Relaxed structures: Fm-3m RbH(110) on Aea2 Si2CN4(100)

4 cells of RbH(110) on 3 of Si2CN4(100), with [1-12] along [011]; the film is strained by +1.2% and −0.7% in the plane and −0.1% along its normal. The learned potential PET-MAD placed the film on the substrate, for up to three pairs of terminations. DFT then relaxed up to 6 Å on each side of the interface, with the rest of the substrate held and the rest of the film rigid, and the same atoms of each slab alone.

The interface (21 C, 36 H, 84 N, 36 Rb and 42 Si atoms), relaxed in r2SCAN+rVV10:
219
Lattice="-2.4176 6.9684 0 -12.0878 -6.9684 0 0 0 50.4" pbc="T T F"
N -12.821 -4.288 7.197
N -7.986 -4.288 7.197
N -5.568 2.68 7.197
N -12.619 0.836 7.622
N -7.784 0.836 7.622
N -2.949 0.836 7.622
Si -9.476 -4.636 7.691
N -12.24 -1.544 7.684
N -7.405 -1.544 7.684
C -12.375 -0.365 7.653
C -7.54 -0.365 7.653
C -2.705 -0.365 7.653
Si -7.058 2.332 7.691
Si -2.223 2.332 7.691
N -4.987 5.425 7.684
Si -12.109 -3.179 8.213
Si -7.274 -3.179 8.213
Si -4.857 3.79 8.213
N -10.425 -3.472 8.489
N -8.007 3.497 8.489
N -3.172 3.497 8.489
N -12.825 -3.228 9.829
N -7.99 -3.228 9.829
N -5.573 3.741 9.829
Si -9.669 -2.867 9.948
Si -7.252 4.102 9.948
Si -2.417 4.102 9.948
N -9.941 -1.205 10.131
N -5.106 -1.205 10.131
N -2.688 5.763 10.131
C -9.887 -0.038 10.43
C -5.052 -0.038 10.43
C -0.217 -0.038 10.43
N -12.316 -5.837 10.716
N -9.898 1.131 10.716
N -5.063 1.131 10.716
Si -12.084 -4.181 11.056
Si -9.666 2.788 11.056
Si -4.831 2.788 11.056
N -10.416 -3.779 11.216
N -7.999 3.19 11.216
N -3.163 3.19 11.216
N -12.825 -3.801 12.567
N -7.989 -3.801 12.567
N -5.572 3.167 12.567
Si -9.665 -4.153 12.721
Si -7.247 2.816 12.721
Si -2.412 2.816 12.721
N -12.362 1.196 13.106
N -7.527 1.196 13.106
N -2.692 1.196 13.106
C -12.33 0 13.247
C -7.495 0 13.247
C -2.66 0 13.247
N -12.362 -1.196 13.388
N -7.527 -1.196 13.388
N -2.692 -1.196 13.388
Si -12.082 -2.816 13.773
Si -7.247 -2.816 13.773
Si -4.83 4.153 13.773
N -10.407 -3.167 13.927
N -5.572 -3.167 13.927
N -3.154 3.801 13.927
N -12.825 -3.167 15.29
N -7.989 -3.167 15.29
N -5.572 3.801 15.29
Si -9.665 -2.816 15.445
Si -7.247 4.153 15.445
Si -2.412 4.153 15.445
N -9.944 -1.196 15.829
N -5.109 -1.196 15.829
N -2.692 5.772 15.829
C -9.913 0 15.97
C -5.077 0 15.97
C -0.242 0 15.97
N -12.362 -5.772 16.111
N -9.944 1.196 16.111
N -5.109 1.196 16.111
Si -12.082 -4.153 16.496
Si -7.247 -4.153 16.496
Si -4.83 2.816 16.496
N -10.407 -3.801 16.65
N -7.989 3.167 16.65
N -3.154 3.167 16.65
N -12.825 -3.801 18.014
N -7.989 -3.801 18.014
N -5.572 3.167 18.014
Si -9.665 -4.153 18.168
Si -7.247 2.816 18.168
Si -2.412 2.816 18.168
N -12.362 1.196 18.552
N -7.527 1.196 18.552
N -2.692 1.196 18.552
C -12.33 0 18.694
C -7.495 0 18.694
C -2.66 0 18.694
N -12.362 -1.196 18.835
N -7.527 -1.196 18.835
N -2.692 -1.196 18.835
Si -12.082 -2.816 19.219
Si -7.247 -2.816 19.219
Si -4.83 4.153 19.219
N -10.407 -3.167 19.374
N -5.572 -3.167 19.374
N -3.154 3.801 19.374
N -12.841 -3.236 20.693
N -5.562 3.807 20.742
N -8.01 -3.131 20.752
Si -9.662 -2.673 20.867
Si -4.808 -2.744 20.866
Si -2.426 4.083 20.906
N -5.021 -1.077 21.12
N -9.905 -1.021 21.079
N -11.863 -5.837 21.279
N -2.655 5.733 21.289
C -2.426 6.91 21.291
C -9.852 0.142 21.399
C -5.097 0.075 21.459
N -9.86 1.3 21.716
Si -12.035 -4.26 21.8
N -5.231 1.215 21.838
Si -7.207 -4.01 22.017
Si -4.868 2.878 22.032
N -3.158 3.095 22.094
N -7.961 3.328 22.116
N -10.506 -3.468 22.224
N -12.78 -3.917 23.312
N -2.174 0.82 23.424
N -7.961 -3.584 23.512
N -5.559 3.387 23.527
Si -2.334 2.556 23.555
Si -9.579 -4.036 23.744
N -12.158 -1.169 23.696
C -12.133 0.044 23.741
Si -7.266 3.226 23.725
Si -11.621 -2.744 23.777
N -12.168 1.237 23.779
C -1.932 -0.255 23.936
N -7.737 -0.849 24.234
C -7.64 0.363 24.202
N -7.583 1.569 24.222
N -4.144 5.648 24.47
Si -7.205 -2.454 24.645
N -5.569 -2.671 24.765
Si -4.464 3.958 24.791
N -10.482 -3.207 24.877
N -3.092 3.023 24.946
Rb -4.671 0.105 24.987
H -7.888 -2.704 25.964
H -5.262 3.991 26.05
Rb -12.452 -5.047 26.398
Rb -10.276 -0.99 26.641
H -12.622 0.371 26.918
H -5.981 0.734 27.135
Rb -7.93 2.505 27.096
Rb -1.974 5.655 28.529
H -11.574 -2.966 28.581
H -1.788 0.649 28.616
Rb -4.263 2.309 28.571
Rb -9.287 -4.76 28.755
H -9.206 0.56 28.812
Rb -6.598 -1.146 28.891
H -6.75 4.002 29.025
H -7.983 -2.979 30.719
Rb -3.023 -1.159 30.7
H -3.063 4.009 30.724
Rb -12.782 -4.702 30.761
Rb -10.428 -1.219 30.776
H -12.818 0.495 30.783
H -5.464 0.553 30.853
Rb -7.896 2.239 30.903
Rb -9.139 -4.703 32.887
H -11.557 -2.961 32.887
Rb -13.974 -1.218 32.887
Rb -6.722 -1.218 32.887
H -9.139 0.524 32.887
H -1.886 0.524 32.887
Rb -4.304 2.266 32.887
H -6.722 4.008 32.887
Rb -12.765 -4.703 34.991
H -7.93 -2.961 34.991
Rb -10.348 -1.218 34.991
Rb -3.095 -1.218 34.991
H -12.765 0.524 34.991
H -5.513 0.524 34.991
Rb -7.93 2.266 34.991
H -3.095 4.008 34.991
Rb -9.139 -4.703 37.096
H -11.557 -2.961 37.096
Rb -13.974 -1.218 37.096
Rb -6.722 -1.218 37.096
H -9.139 0.524 37.096
H -1.886 0.524 37.096
Rb -4.304 2.266 37.096
H -6.722 4.008 37.096
H -7.937 -2.959 39.135
H -12.772 0.525 39.135
H -5.52 0.525 39.135
H -3.102 4.01 39.135
Rb -12.78 -4.702 39.208
Rb -10.363 -1.218 39.208
Rb -3.11 -1.218 39.208
Rb -7.945 2.266 39.208
Rb -9.129 -4.692 41.286
Rb -13.964 -1.208 41.286
Rb -6.711 -1.208 41.286
Rb -4.294 2.276 41.286
H -11.563 -2.967 41.405
H -9.146 0.517 41.405
H -1.893 0.517 41.405
H -6.728 4.001 41.405
H -7.925 -2.947 43.201
H -12.76 0.537 43.201
H -5.508 0.537 43.201
H -3.09 4.021 43.201
Rb -12.766 -4.702 43.376
Rb -10.348 -1.218 43.376
Rb -3.095 -1.218 43.376
Rb -7.93 2.266 43.376

The strained slab of Fm-3m RbH(110) alone (36 H and 36 Rb atoms), relaxed in r2SCAN+rVV10:
72
Lattice="-2.4176 6.9684 0 -12.0878 -6.9684 0 0 0 30.24" pbc="T T F"
Rb -12.714 -4.692 6.76
Rb -10.297 -1.208 6.76
Rb -3.044 -1.208 6.76
Rb -7.879 2.277 6.76
H -7.881 -2.944 6.916
H -12.716 0.541 6.916
H -5.464 0.541 6.916
H -3.046 4.025 6.916
H -11.51 -2.956 8.713
H -9.092 0.528 8.713
H -1.84 0.528 8.713
H -6.675 4.013 8.713
Rb -9.084 -4.688 8.824
Rb -13.919 -1.204 8.824
Rb -6.667 -1.204 8.824
Rb -4.249 2.28 8.824
Rb -12.711 -4.691 10.897
Rb -10.294 -1.207 10.897
Rb -3.041 -1.207 10.897
Rb -7.876 2.277 10.897
H -7.882 -2.956 10.969
H -12.717 0.528 10.969
H -5.464 0.528 10.969
H -3.047 4.013 10.969
Rb -9.087 -4.697 12.991
H -11.505 -2.954 12.991
Rb -13.922 -1.212 12.991
Rb -6.669 -1.212 12.991
H -9.087 0.53 12.991
H -1.834 0.53 12.991
Rb -4.252 2.272 12.991
H -6.669 4.014 12.991
Rb -12.713 -4.697 15.096
H -7.878 -2.954 15.096
Rb -10.296 -1.212 15.096
Rb -3.043 -1.212 15.096
H -12.713 0.53 15.096
H -5.461 0.53 15.096
Rb -7.878 2.272 15.096
H -3.043 4.014 15.096
Rb -9.087 -4.697 17.201
H -11.505 -2.954 17.201
Rb -13.922 -1.212 17.201
Rb -6.669 -1.212 17.201
H -9.087 0.53 17.201
H -1.834 0.53 17.201
Rb -4.252 2.272 17.201
H -6.669 4.014 17.201
H -7.885 -2.953 19.24
H -12.72 0.531 19.24
H -5.468 0.531 19.24
H -3.05 4.016 19.24
Rb -12.728 -4.696 19.312
Rb -10.311 -1.212 19.312
Rb -3.058 -1.212 19.312
Rb -7.893 2.272 19.312
Rb -9.077 -4.686 21.391
Rb -13.912 -1.202 21.391
Rb -6.659 -1.202 21.391
Rb -4.242 2.282 21.391
H -11.511 -2.961 21.509
H -9.094 0.523 21.509
H -1.841 0.523 21.509
H -6.676 4.007 21.509
H -7.873 -2.941 23.305
H -12.708 0.543 23.305
H -5.456 0.543 23.305
H -3.038 4.027 23.305
Rb -12.713 -4.696 23.48
Rb -10.296 -1.212 23.48
Rb -3.043 -1.212 23.48
Rb -7.878 2.272 23.48
